Relaxed surfaces of CdIn4P4Se (R3m)

Miller indices refer to the conventional cell with roughly a = 4.2 Å, c = 52.1 Å. A slab's termination, or an adsorbate's site, needn't be the most stable one. Unless it was free, the lattice is the bulk crystal's, which may come from another functional.

A (11-20) slab (5 Cd, 20 In, 20 P and 5 Se atoms), relaxed in r2SCAN+rVV10:
50
Lattice="7.2366 0 0 2.4122 17.2062 0 0 0 22.7362" pbc="T T F"
Se 4.802 16.049 6.901
P 7.292 2.602 6.956
P 4.874 5.932 6.994
P 2.48 9.319 6.986
P 7.328 12.7 6.97
Cd 0.196 0.202 7.524
In 5.066 3.5 7.649
In 7.499 10.265 7.644
In 5.112 13.62 7.636
In 2.66 6.888 7.651
Cd 5.899 17.075 9.117
In 1.081 3.246 9.204
In 5.916 6.635 9.225
In 3.517 10.044 9.212
In 8.341 13.432 9.201
Se 8.358 16.049 9.235
P 3.491 2.384 9.271
P 1.097 5.82 9.299
P 5.929 9.209 9.299
P 3.523 12.618 9.292
P 7.16 2.454 11.368
In 4.713 3.214 11.368
P 4.743 5.811 11.368
In 2.327 6.66 11.368
P 2.355 9.246 11.368
In 7.162 10.059 11.368
P 7.189 12.647 11.368
In 4.754 13.428 11.368
Se 4.765 16.053 11.368
Cd 9.543 17.146 11.368
P 1.097 5.82 13.437
P 5.929 9.209 13.438
P 3.523 12.618 13.444
P 3.491 2.384 13.465
In 1.081 3.246 13.532
In 5.916 6.635 13.511
In 3.517 10.044 13.524
In 8.341 13.432 13.535
Se 8.358 16.049 13.501
Cd 5.899 17.075 13.619
In 5.066 3.5 15.087
In 2.66 6.888 15.085
In 7.499 10.265 15.092
In 5.112 13.62 15.1
Cd 0.196 0.202 15.212
P 4.874 5.932 15.742
P 2.48 9.319 15.75
P 7.292 2.602 15.781
P 7.328 12.7 15.766
Se 4.802 16.049 15.835

A (0 1 -1 20) slab (5 Cd, 20 In, 20 P and 5 Se atoms), relaxed in r2SCAN+rVV10 with the first 10 atoms held:
50
Lattice="4.1781 0 0 0 29.6299 0 0 0 23.0176" pbc="T T F"
In 0 6.04 11.446
P 2.089 10.477 11.436
In 0 11.928 11.392
Se 2.089 16.39 11.417
In 0 0.143 11.487
P 2.089 4.58 11.476
In 0 23.877 11.529
P 2.089 28.314 11.518
Cd 0 18.02 11.625
P 2.089 22.417 11.559
Se 2.089 22.26 6.931
P 2.089 4.407 7.103
P 2.089 10.307 7.056
P 2.089 16.289 7.077
P 2.089 28.112 7.155
In 0 5.629 7.73
In 0 11.539 7.692
Cd 0 23.609 7.683
In 0 17.509 7.775
In 0 29.333 7.775
In 2.089 14.917 9.216
In 2.089 3.101 9.332
In 2.089 9.008 9.272
P 0 13.45 9.349
Cd 2.089 21.227 9.327
P 0 1.649 9.406
P 0 7.557 9.378
Se 0 19.481 9.383
In 2.089 26.809 9.394
P 0 25.365 9.457
P 0 7.535 13.531
In 2.089 8.96 13.508
Se 0 13.481 13.514
P 0 1.679 13.556
In 2.089 3.128 13.629
P 0 19.5 13.648
P 0 25.417 13.606
In 2.089 20.975 13.694
In 2.089 26.875 13.678
Cd 2.089 15.198 13.841
In 0 5.642 15.22
Cd 0 11.557 15.203
In 0 29.413 15.237
In 0 17.632 15.324
In 0 23.514 15.26
P 2.089 4.435 15.863
Se 2.089 10.19 15.852
P 2.089 22.282 15.911
P 2.089 28.202 15.894
P 2.089 16.407 16.028

A (11-26) slab (6 Cd, 24 In, 24 P and 6 Se atoms), relaxed in r2SCAN+rVV10 with the first 24 atoms held:
60
Lattice="7.2366 0 0 2.4122 17.7062 0 0 0 27.1841" pbc="T T F"
P 7.237 11.329 11.25
In 4.824 12.113 11.441
P 1.206 4.246 11.68
In 6.031 5.045 11.874
Se 4.824 14.65 12.057
Cd 2.412 15.735 12.32
P 6.031 7.539 12.48
In 3.618 8.34 12.674
P 7.237 0.458 12.91
In 4.824 1.258 13.104
P 3.618 10.836 13.28
In 8.443 11.62 13.471
P 4.824 3.753 13.71
In 2.412 4.552 13.904
Se 8.443 14.157 14.087
Cd 6.031 15.242 14.35
P 2.412 7.047 14.51
In 7.237 7.847 14.704
P 6.031 17.672 14.94
In 1.206 0.765 15.134
P 7.237 10.343 15.31
In 4.824 11.127 15.501
P 1.206 3.26 15.74
In 6.031 4.059 15.934
P 6.928 11.36 7.363
Se 4.96 15.571 7.704
In 5.121 13.042 7.921
P 6.361 9.318 8.073
P 0.211 1.549 8.657
Cd 2.753 16.779 8.657
In 4.049 9.397 9.029
P 3.434 11.825 9.285
In 8.239 12.502 9.289
In 5.223 2.278 9.526
P 5.098 4.821 9.46
Se 8.44 15.056 9.92
Cd 6.019 16.153 10.139
In 2.854 5.452 10.257
P 2.434 7.985 10.357
In 7.197 8.873 10.562
P 3.612 0.875 10.852
In 1.198 1.731 11.015
Se 4.797 13.674 16.102
P 5.952 6.601 16.479
Cd 2.352 14.656 16.523
In 3.52 7.485 16.816
P 2.386 17.134 16.94
In 1.62 10.964 17.147
In 4.791 0.211 17.238
P 3.828 9.936 17.516
P 4.799 2.722 17.72
In 2.473 3.709 18.053
Cd 6.272 14.556 18.099
Se 8.484 13.145 18.42
In 7.359 6.068 18.535
In 1.558 0.111 18.787
P 2.592 6.183 18.769
P 6.172 16.734 19.24
In 6.576 3.473 19.343
P 1.428 2.302 19.986

A (11-23) slab (5 Cd, 20 In, 20 P and 5 Se atoms), relaxed in r2SCAN+rVV10 with the first 18 atoms held:
50
Lattice="7.2366 0 0 -1.2061 17.3325 0 0 0 24.4396" pbc="T T F"
Se 4.824 15.47 10.493
Cd 2.412 16.578 10.628
P 3.618 1.727 10.929
In 1.206 2.544 11.028
P 1.206 5.093 11.338
In 6.031 5.909 11.437
P 6.031 8.457 11.746
In 3.618 9.275 11.845
P 3.618 11.825 12.155
In 1.206 12.626 12.252
Se 1.206 15.218 12.567
Cd 6.031 16.326 12.701
P 0 1.475 13.003
In 4.824 2.293 13.102
P 4.824 4.841 13.411
In 2.412 5.657 13.51
P 2.412 8.206 13.82
In 0 9.023 13.919
P 1.309 5.493 6.985
P 6.145 9.098 7.421
In 6.515 6.601 7.702
P 3.771 12.396 7.817
In 3.917 9.884 8.208
Se 1.349 15.783 8.271
In 1.582 13.263 8.605
P 0.271 2.125 8.665
Cd -0.877 17.005 8.979
P 4.813 5.374 9.243
In 2.308 6.014 9.168
In 5.277 2.897 9.384
P 2.385 8.602 9.725
In -0.005 9.495 9.685
P -0.024 12.052 10.111
In 4.796 12.865 10.098
P -0.029 11.592 14.224
In 4.776 12.361 14.382
Se 4.852 14.994 14.721
Cd 2.347 15.901 14.851
P 3.429 1.137 14.967
In 1.071 2.318 15.189
In 6.398 5.757 15.173
In 3.977 9.054 15.572
P 1.387 4.758 15.709
In 1.575 12.314 15.993
P 6.216 8.089 16.093
In 5.27 1.228 16.517
P 3.81 11.392 16.548
Cd -0.776 16.062 16.514
Se 1.37 14.685 17.026
P 0.24 1.087 17.394
